Relaxed surfaces of BaLa2PtO5 (P4/mbm)

Miller indices refer to the conventional cell with roughly a = 6.9 Å, c = 5.9 Å. A slab's termination, or an adsorbate's site, needn't be the most stable one. Unless it was free, the lattice is the bulk crystal's, which may come from another functional.

A (212) slab (10 Ba, 20 La, 50 O and 10 Pt atoms), relaxed in r2SCAN+rVV10 with the first 31 atoms held:
90
Lattice="9.0755 0 0 3.8631 14.4691 0 0 0 25.7708" pbc="T T F"
Ba 7.819 1.182 11.472
Pt 5.212 8.416 11.472
O 9.75 8.416 11.472
O 3.521 9.202 12.217
La 8.841 13.069 12.166
O 1.558 1.956 12.252
O 9.51 5.526 12.399
O 11.473 12.772 12.364
O 3.281 4.451 12.538
Pt 7.819 4.451 12.538
La 2.371 6.823 12.488
Ba 5.212 11.686 12.538
La 4.19 2.08 12.588
O 6.127 3.377 12.677
O 8.027 10.6 12.712
O 5.004 6.946 12.824
La 10.66 10.302 12.91
O 6.904 14.169 12.859
Pt 1.349 0.486 13.605
O 5.887 0.486 13.605
Ba 7.819 7.721 13.605
La 4.978 5.139 14.299
O 8.733 1.272 14.35
O 10.633 8.495 14.385
O 7.61 4.841 14.498
O 9.51 12.064 14.532
La 11.447 13.361 14.621
Ba 1.349 3.755 14.671
La 4.19 8.619 14.721
O 3.281 10.99 14.671
Pt 7.819 10.99 14.671
O 6.727 10.241 7.664
O 5.952 13.927 8.047
La 8.92 0.11 8.06
O 4.1 7.33 8.142
La 6.319 8.047 8.136
La 7.902 3.706 8.31
Pt 2.603 6.06 8.344
O 5.631 3.49 8.376
O 7.248 5.906 8.376
O 11.953 12.275 8.355
O 6.87 1.005 8.497
Ba 9.173 13.083 8.469
O 10.084 4.826 8.55
La 5.432 11.685 8.662
O 8.887 8.557 8.799
O 0.581 1.834 9.329
Pt 5.281 1.866 9.357
Ba 2.465 9.185 9.396
La 8.909 6.605 9.967
O 5.32 9.841 10.089
La 2.427 0.296 10.224
O 3.643 2.608 10.247
O 2.484 6.241 10.245
O 7.152 12.355 10.27
O 4.266 13.575 10.349
Ba 5.23 5.158 10.369
La 7.998 9.952 10.399
Pt 11.69 12.459 10.38
O 9.982 11.357 10.459
O 5.001 0.262 10.565
O 8.048 4.023 10.58
La 1.6 3.728 10.688
O 6.869 7.64 10.684
O 6.175 9.837 14.777
O 4.243 2.834 14.858
O 4.889 13.454 14.933
O 3.029 6.262 15.002
La 6.785 2.3 15.12
O 5.934 7.016 15.801
Pt 10.387 7.021 15.751
Ba 7.79 13.989 16.106
O 8.714 7.821 16.516
O 6.722 0.375 16.578
O 8.462 3.05 16.636
Ba 10.328 10.209 16.612
La 4.892 11.726 16.635
O 2.483 1.838 16.675
Pt 4.026 3.009 16.745
O 5.577 4.334 16.747
La 7.884 5.237 16.747
O 7.52 11.158 16.693
La 0.525 0.875 16.869
O 10.264 5.487 17.021
La 6.738 8.865 16.955
O 4.421 9.047 17.044
Ba 3.742 6.219 17.505
Pt 11.204 13.274 17.574
O 5.608 13.57 17.597
O 11.944 11.605 18.056

A (212) slab (10 Ba, 20 La, 50 O and 10 Pt atoms), relaxed in r2SCAN+rVV10 with the first 31 atoms held:
90
Lattice="9.0755 0 0 3.8631 14.4691 0 0 0 26.4652" pbc="T T F"
O 9.99 4.769 11.238
O 11.89 11.992 11.273
O 6.904 1.092 11.42
O 8.867 8.338 11.386
La 5.447 11.694 11.472
O 0.675 1.878 12.166
Pt 5.212 1.878 12.166
Ba 2.606 9.112 12.166
O 3.521 2.663 12.912
La 8.841 6.531 12.86
O 5.421 9.887 12.947
O 2.398 6.233 13.059
O 4.298 13.456 13.094
La 2.371 0.284 13.183
Ba 5.212 5.147 13.233
O 7.144 12.382 13.233
Pt 11.682 12.382 13.233
La 8.053 10.01 13.283
O 8.027 4.061 13.406
O 9.99 11.307 13.371
O 5.004 0.407 13.519
La 1.584 3.763 13.605
O 6.904 7.631 13.553
Ba 7.819 1.182 14.299
Pt 5.212 8.416 14.299
O 9.75 8.416 14.299
O 3.521 9.202 15.045
La 8.841 13.069 14.993
O 1.558 1.956 15.08
O 9.51 5.526 15.227
O 11.473 12.772 15.192
O 7.426 5.153 7.712
Pt 8.127 3.47 8.229
O 3.998 0.797 8.821
O 5.905 7.478 8.818
La 3.669 7.996 8.811
La 6.148 1.269 8.971
O 9.474 11.445 9.034
La 11.748 11.542 9.045
Pt 6.349 13.988 9.036
O 3.063 5.617 9.081
Ba 9.141 6.6 9.133
O 10.732 8.988 9.236
O 11.017 13.813 9.152
O 8.839 1.959 9.279
La 5.601 5.232 9.29
O 4.769 12.752 9.282
Ba 2.523 2.713 10.088
O 4.393 9.748 10.079
Pt 9.121 9.849 10.072
O 5.411 3.243 10.637
La 8.886 0.009 10.698
O 7.468 10.603 10.921
O 6.332 14.174 10.938
O 7.168 5.808 10.955
La 6.265 8.289 10.972
Pt 2.645 5.871 11.096
O 4.315 6.953 11.054
La 8.008 3.393 11.242
Ba 9.044 12.979 11.151
O 3.302 4.314 15.282
Pt 7.855 4.372 15.391
La 2.369 6.882 15.394
Ba 5.147 11.57 15.44
La 4.141 2.131 15.467
O 6.226 3.204 15.48
O 4.958 6.881 15.544
O 8.034 10.761 15.537
O 6.885 14.202 15.686
La 10.578 10.209 15.874
Pt 1.299 0.485 16.438
O 5.87 0.442 16.618
Ba 7.68 7.519 16.748
O 10.75 8.412 17.112
O 8.684 1.242 17.175
La 4.899 5.196 17.248
Ba 1.362 3.918 17.318
O 7.667 4.56 17.401
O 6.149 9.765 17.419
Pt 7.703 10.892 17.415
O 3.229 10.995 17.395
O 9.313 12.191 17.394
La 11.71 13.143 17.451
O 2.856 5.908 17.594
La 6.756 2.325 17.672
La 4.103 8.653 17.725
O 5.019 13.426 17.696
O 4.403 2.679 17.79
Ba 7.588 14.075 18.188
O 5.604 7.069 18.3
